Relaxed structures: amorphous C61Si26N13 at 2.732 g/cm³

A learned potential made each cell by melting and quenching, and DFT then relaxed it at 0 K.

A cell of the glass, at a fixed density (C61N14Si26), relaxed in r2SCAN+rVV10:
101
Lattice="10.0277 0 0 0 10.0277 0 0 0 10.0277" pbc="T T T"
N 2.481 7.727 0.04
N 4.153 5.248 0.492
C 9.665 8.862 0.53
Si 0.721 5.194 0.618
Si 0.801 7.533 0.673
N 5.329 7.917 0.773
Si 2.346 1.262 1.013
Si 3.685 3.637 0.997
Si 3.68 8.517 1.042
N 3.707 0.19 1.139
Si 6.952 8.47 1.146
Si 0.34 0.275 1.293
N 6.704 0.176 1.604
Si 4.794 6.423 1.57
N 4.95 2.58 1.696
Si 5.094 0.761 2.02
C 9.684 4.799 2.039
N 7.582 7.18 2.226
Si 7.694 1.41 2.45
Si 9.85 3.004 2.47
C 2.518 3.695 2.465
C 3.48 7.423 2.517
C 1.937 2.391 2.557
Si 2.04 6.348 2.77
Si 9.047 6.37 2.822
C 0.512 7.428 2.813
Si 6.39 6.123 3.035
C 0.984 9.873 3.017
Si 5.896 3.057 3.089
N 6.876 4.46 3.229
C 2.549 4.733 3.457
C 0.435 8.681 3.507
C 4.921 10.002 3.751
N 8.086 0.638 3.911
Si 1.934 1.125 3.947
Si 4.195 7.976 4.114
C 9.49 3.202 4.228
N 4.777 3.252 4.457
Si 8.103 4.415 4.451
N 8.503 6.098 4.503
C 3.699 0.417 4.641
C 5.737 6.903 4.585
Si 9.167 9.505 4.629
Si 6.607 0.047 4.719
Si 3.767 4.659 4.804
C 4.428 6.391 5.22
C 3.128 9.183 5.197
N 7.715 8.763 5.286
C 0.154 2.922 5.361
Si 7.356 7.101 5.404
Si 4.462 1.91 5.491
C 1.001 1.62 5.591
N 6.113 1.336 5.828
C 0.2 0.365 5.889
N 7.573 3.888 6.048
Si 7.58 2.088 6.359
C 10.024 4.004 6.389
C 2.711 8.893 6.512
C 8.734 4.438 6.629
C 3.115 2.612 6.706
C 3.272 4.128 6.742
C 1.801 1.996 6.779
C 4.313 6.709 6.789
C 0.877 5.063 6.884
C 1.972 7.649 6.883
C 2.281 5.186 6.956
C 2.804 6.535 7.022
C 0.116 9.932 7.191
C 0.108 6.161 7.344
C 7.461 6.57 7.301
C 0.552 7.509 7.263
C 4.767 8.064 7.344
C 3.86 9.15 7.411
C 4.498 4.362 7.529
C 5.077 5.622 7.486
C 8.735 5.697 7.54
C 9.744 8.62 7.603
C 6.405 5.64 7.839
C 7.268 7.937 7.886
C 6.007 8.522 7.921
C 1.133 1.947 7.983
C 4.431 0.236 8.068
C 0.122 0.981 8.153
C 5.066 3.265 8.183
Si 3.842 1.949 8.308
C 8.428 8.673 8.378
C 5.774 9.92 8.37
C 6.978 4.566 8.566
C 6.323 3.32 8.737
C 8.367 4.673 8.655
C 6.822 0.689 8.837
C 8.115 0.003 9.003
C 7.079 2.123 9.003
C 9.136 1.057 9.08
C 1.454 2.829 9.133
C 8.477 2.328 9.243
C 9.118 3.58 9.153
C 0.489 3.721 9.503
C 2.788 2.552 9.736
Si 2.743 5.989 9.731
C 8.362 8.798 9.928

A cell of the glass, at a fixed density (C60N12Si26), relaxed in r2SCAN+rVV10:
98
Lattice="9.9464 0 0 0 9.9464 0 0 0 9.9464" pbc="T T T"
C 0.175 5.527 0.115
N 3.179 7.184 0.151
Si 7.314 1.955 0.402
N 3.138 4.465 0.392
C 5.697 5.735 0.416
C 9.55 6.729 0.579
Si 0.462 0.666 0.661
C 6.516 4.575 0.736
C 5.51 8.846 0.718
Si 2.792 8.672 0.899
C 0.322 4.331 0.978
Si 3.945 5.867 1.038
C 4.348 9.715 1.049
C 7.648 7.891 1.111
Si 2.004 3.529 1.292
C 6.455 8.411 1.613
C 8.674 7.175 1.723
C 7.598 2.177 2.229
N 0.302 0.493 2.353
Si 7.341 4.109 2.377
N 2.188 8.239 2.502
Si 4.482 0.457 2.739
Si 9.652 4.492 2.7
N 3.619 5.755 2.744
C 6.366 8.445 3.017
C 8.658 7.35 3.136
N 2.898 0.946 3.177
Si 9.098 1.572 3.192
Si 2.736 2.667 3.338
Si 1.638 9.704 3.262
Si 6.128 2.042 3.4
Si 2.303 6.688 3.434
Si 4.353 4.391 3.674
C 0.611 5.767 3.741
C 7.48 8.001 3.737
C 5.276 9.037 3.662
C 6.14 4 3.753
C 0.049 3.089 3.882
C 9.559 6.821 4.016
C 1.448 2.903 4.635
C 8.735 0.889 4.77
N 1.315 9.229 4.875
C 9.327 3.916 5.046
C 5.161 8.85 5.016
C 6.396 1.418 5.116
N 2.74 6.83 5.13
C 7.4 8.115 5.124
C 0.486 5.037 5.172
N 4.395 4.646 5.388
C 9.452 7.034 5.4
C 7.72 1.56 5.522
Si 6.149 4.55 5.607
Si 9.789 9.716 5.604
C 1.544 4.154 5.695
C 4.024 9.411 5.692
C 6.144 8.187 5.756
Si 2.546 8.372 5.808
C 8.67 8.115 5.876
Si 3.014 5.342 6.032
C 5.344 1.525 6.116
C 4.115 0.697 6.229
C 0.085 6.074 6.174
Si 1.403 1.867 6.307
C 9.233 3.352 6.317
C 8.079 2.419 6.742
C 6.391 6.038 6.788
C 0.688 3.511 6.916
C 5.94 7.346 6.936
C 3.013 1.22 7.136
C 5.556 2.416 7.131
C 6.779 3.259 7.075
C 0.394 0.53 7.172
C 8.626 8.251 7.286
N 2.374 8.278 7.549
C 0.014 6.162 7.606
N 3.198 5.636 7.716
C 7.81 9.344 7.74
Si 8.704 1.005 7.865
C 6.463 5.445 8.09
C 9.311 7.332 8.081
Si 1.864 9.836 8.084
Si 4.07 2.331 8.222
C 0.956 3.932 8.332
C 6.824 4.118 8.314
C 5.343 7.561 8.339
Si 3.448 7.199 8.384
Si 2.843 4.231 8.661
C 0.389 5.285 8.655
C 7.206 8.93 8.926
C 5.865 6.273 9.07
C 5.768 8.922 9.182
C 9.151 7.533 9.437
Si 5.176 0.79 9.631
C 9.017 1.448 9.661
Si 0.261 2.91 9.742
C 6.97 3.701 9.655
C 7.978 8.2 9.764
N 1.649 9.641 9.855

A cell of the glass, at a fixed density (C62N14Si26), relaxed in r2SCAN+rVV10:
102
Lattice="10.0519 0 0 0 10.0519 0 0 0 10.0519" pbc="T T T"
C 0.227 1.605 0.13
N 2.166 8.147 0.14
C 9.233 0.666 0.224
Si 2.521 3.57 0.196
C 6.842 9.444 0.199
Si 4.468 1.189 0.328
Si 0.04 5.361 0.28
C 5.773 5.314 0.35
C 7.231 5.544 0.38
C 5.91 8.381 0.476
N 3.568 2.472 0.994
C 7.068 0.544 1.09
C 0.047 2.617 1.14
C 8.35 1.078 1.219
C 0.916 3.867 1.236
N 3.202 6.291 1.406
C 0.197 6.885 1.421
Si 7.405 7.177 1.353
C 5.927 1.241 1.572
C 8.898 2.289 1.851
Si 4.874 6.188 1.853
C 9.162 7.56 1.922
Si 2.104 7.685 1.891
C 5.711 7.936 1.889
Si 3.945 2.209 2.637
C 5.874 2.163 2.645
C 2.321 9.603 2.729
C 8.304 2.836 3.048
Si 1.492 4.188 3.01
C 3.578 0.394 3.105
Si 5.183 9.257 3.184
C 1.054 9.94 3.162
Si 9.799 8.593 3.312
N 3.089 3.486 3.364
N 5.182 5.58 3.449
C 6.961 2.648 3.479
Si 1.833 6.459 3.908
C 9.129 3.514 4.032
C 0.506 3.114 4.231
Si 8.127 9.827 4.238
Si 4.012 4.549 4.255
N 6.455 9.967 4.308
Si 0.605 1.22 4.401
C 4.458 8.239 4.473
C 8.684 4.587 4.821
C 0.55 7.594 4.77
N 3.148 5.913 4.923
Si 4.831 6.576 4.933
Si 3.347 0.513 4.973
C 6.853 2.675 5.008
N 9.09 0.865 5.087
C 7.399 5.011 5.271
C 9.757 5.381 5.348
C 9.546 6.779 5.385
C 3.67 8.825 5.394
Si 6.097 1.132 5.567
C 1.121 3.524 5.57
C 1.839 1.196 5.798
C 6.441 3.952 5.794
C 4.948 4.195 5.753
C 7.289 6.274 5.888
N 4.499 1.329 5.952
C 0.808 4.848 5.982
C 8.4 7.135 6.05
Si 8.335 2.031 6.165
C 1.891 2.621 6.258
C 6.084 6.828 6.33
Si 1.079 8.462 6.336
C 1.718 0.171 6.974
N 7.096 1.009 6.951
C 4.469 4.409 7.015
C 8.425 8.141 7.061
Si 3.513 8.335 7.132
N 2.11 7.337 7.202
C 9.605 8.786 7.216
N 9.177 2.89 7.308
C 6.699 4.072 7.371
Si 1.737 5.649 7.384
C 6.171 7.659 7.503
Si 3.935 1.449 7.567
C 2.58 2.956 7.553
C 3.168 4.447 7.695
C 3.013 9.955 7.851
C 5.534 4.475 7.975
C 7.36 8.298 7.97
C 0.784 0.569 8.053
C 4.969 7.928 8.178
C 9.776 9.763 8.18
Si 8.135 3.62 8.398
Si 6.787 1.652 8.498
N 5.103 1.582 8.808
C 1.926 2.626 8.8
C 1.03 1.597 9.007
N 1.131 5.731 9.052
C 7.626 9.216 9.095
C 3.558 4.858 9.182
C 8.856 9.885 9.208
C 5.058 4.849 9.298
C 4.858 8.306 9.476
Si 3.262 9.349 9.664
C 8.329 4.907 9.813
Si 2.619 6.428 9.815

A cell of the glass, at a fixed density (C60N12Si26), relaxed in r2SCAN+rVV10:
98
Lattice="9.9464 0 0 0 9.9464 0 0 0 9.9464" pbc="T T T"
C 6.508 6.914 0.072
C 6.236 4.661 0.247
C 9.553 6.556 0.212
C 3.146 0.564 0.329
Si 1.089 2.458 0.319
C 0.056 0.979 0.354
C 7.322 5.719 0.463
C 2.901 2.011 0.631
C 8.644 5.508 0.562
C 0.426 8.701 0.575
C 3.847 8.112 0.718
C 6.227 0.272 0.882
C 3.574 5.51 0.878
Si 8.8 3.782 1.013
C 9.906 7.513 1.123
Si 5.762 8.306 1.114
C 3.756 2.912 1.218
C 3.381 9.477 1.302
C 0.129 9.838 1.319
C 3.398 6.862 1.411
N 0.45 3.523 1.48
C 3.28 4.342 1.551
C 5.002 2.698 2.141
Si 5.973 4.308 2.059
C 9.249 7.829 2.38
Si 6.384 1.304 2.499
C 7.766 3.704 2.525
C 9.406 9.332 2.506
C 2.781 7.014 2.642
C 3.035 9.56 2.655
C 2.685 4.401 2.878
C 8.012 2.275 2.965
Si 1.036 3.524 3.052
N 5.482 5.585 3.181
C 8.439 7.024 3.163
C 2.493 8.335 3.203
C 2.292 5.808 3.283
Si 5.746 7.374 3.353
C 8.889 0.14 3.512
C 9.14 1.584 3.48
Si 3.817 2.675 3.556
Si 8.399 5.103 3.586
C 3.078 0.85 3.675
C 0.678 1.857 3.753
N 6.137 0.426 3.998
C 0.237 4.782 4.129
C 1.164 5.987 4.069
C 7.484 7.637 4.125
C 1.609 0.912 4.206
C 1.702 8.394 4.365
N 4.777 8.198 4.634
Si 7.599 9.467 4.576
Si 5.344 4.805 4.757
C 1.006 7.211 4.795
Si 4.628 9.926 4.753
N 4.66 3.186 4.961
C 1.34 9.634 4.964
C 7.17 4.877 5.121
Si 7.609 6.622 5.656
N 4.431 5.793 5.757
Si 0.196 4.654 5.917
C 0.268 7.299 5.992
Si 4.811 7.422 6.153
Si 7.435 3.585 6.342
C 9.272 6.216 6.403
C 1.039 9.684 6.389
C 7.955 9.701 6.428
C 4.515 0.497 6.537
Si 4.641 2.402 6.543
N 1.74 4.844 6.647
N 9.125 3.377 6.68
Si 3.202 5.767 6.939
C 6.54 7.589 6.853
C 0.524 8.335 6.884
Si 9.466 0.577 7.207
N 2.986 2.429 7.187
C 6.999 9.02 7.177
Si 2.759 0.716 7.301
N 3.515 7.475 7.33
C 6.16 2.999 7.397
Si 2.205 3.747 7.92
C 8.932 5.863 7.895
Si 5.604 9.835 8.123
C 0.272 7.982 8.237
Si 6.935 6.475 8.277
Si 9.256 3.931 8.35
C 3.486 4.838 8.467
N 0.853 3.372 8.823
C 9.676 6.781 8.762
Si 3.855 8.421 8.775
C 3.004 0.088 8.972
C 0.123 0.414 8.975
Si 6.577 2.856 9.193
C 0.447 8.992 9.171
N 8.282 3.033 9.442
C 5.546 5.777 9.36
C 4.125 5.438 9.475
C 6.114 0.981 9.648

A cell of the glass, at a fixed density (C62N14Si26), relaxed in r2SCAN+rVV10:
102
Lattice="10.0519 0 0 0 10.0519 0 0 0 10.0519" pbc="T T T"
N 4.042 0.016 0.053
N 9.62 6.771 0.091
Si 3.571 1.727 0.349
Si 7.915 7.021 0.351
C 8.222 3.737 0.603
C 7.524 8.764 0.651
Si 0.41 8.12 0.785
C 6.795 1.235 0.866
C 9.525 4.056 0.942
C 2.191 7.68 1.093
Si 4.954 5.419 1.219
C 4.853 7.402 1.18
Si 5.605 2.504 1.441
Si 3.813 8.911 1.367
C 7.177 3.732 1.681
C 8.199 9.43 1.653
Si 0.997 0.854 1.779
N 2.548 1.616 1.778
C 7.811 0.817 1.89
N 7.667 6.222 1.896
C 6.676 5.153 2.012
C 9.404 8.674 2.193
C 2.616 6.905 2.289
C 4.011 6.808 2.398
Si 9.769 3.97 2.765
C 0.464 9.499 2.83
C 8.148 1.683 2.935
C 7.889 3.231 2.934
Si 8.939 6.859 2.879
N 4.764 2.45 3.049
N 4.103 9.697 2.965
Si 4.271 4.114 3.128
N 0.167 5.661 3.1
Si 3.51 1.284 3.164
C 6.076 4.905 3.468
Si 1.76 5.994 3.687
C 4.742 7.005 3.658
N 2.683 4.445 3.845
C 5.804 6.25 4.026
C 7.105 3.907 4.089
C 8.626 1.256 4.219
C 0.389 9.425 4.332
Si 1.502 3.167 4.355
Si 4.561 8.711 4.392
N 2.39 1.602 4.489
N 8.578 7.186 4.504
C 9.321 0.213 4.767
Si 6.988 7.077 5.122
N 1.502 6.857 5.21
Si 1.816 0.157 5.321
C 8.259 2.21 5.307
C 6.996 3.031 5.267
Si 10.032 7.705 5.275
N 6.074 8.602 5.339
C 9.077 3.554 5.441
C 7.855 4.358 5.452
N 3.204 9.047 5.473
C 0.377 3.75 5.83
C 5.843 2.781 6.079
C 9.178 0.135 6.261
C 7.258 5.482 6.258
Si 2.703 7.581 6.335
C 5.114 3.887 6.461
C 8.337 1.387 6.601
C 5.816 5.128 6.592
C 0.585 0.308 6.842
C 5.646 1.617 6.799
C 3.682 6.106 6.778
C 8.52 8.898 6.835
Si 6.683 9.177 6.863
C 3.07 4.885 7.049
C 5.062 6.186 7.019
C 6.932 0.934 7.145
C 3.848 3.708 7.13
C 0.557 4.429 7.064
C 9.443 7.76 7.1
C 4.399 1.342 7.503
C 9.198 2.063 7.614
C 1.737 4.937 7.639
Si 8.401 6.109 7.649
C 0.363 1.489 7.741
C 3.503 2.424 7.694
C 9.459 4.543 8.039
Si 0.745 8.863 7.973
C 2.528 8.327 8.09
C 8.757 3.287 8.294
C 5.599 8.756 8.303
Si 3.994 9.638 8.341
Si 5.642 6.996 8.548
C 6.941 0.951 8.626
C 1.286 1.634 8.888
C 2.559 2.126 8.858
C 1.723 5.5 8.923
N 7.251 6.445 8.923
C 7.946 3.106 9.392
Si 2.728 6.938 9.439
C 7.264 1.856 9.581
C 0.4 9.508 9.636
Si 0.134 5.185 9.719
Si 6.323 9.767 9.778
C 4.48 6.574 9.922
C 0.767 0.719 9.99
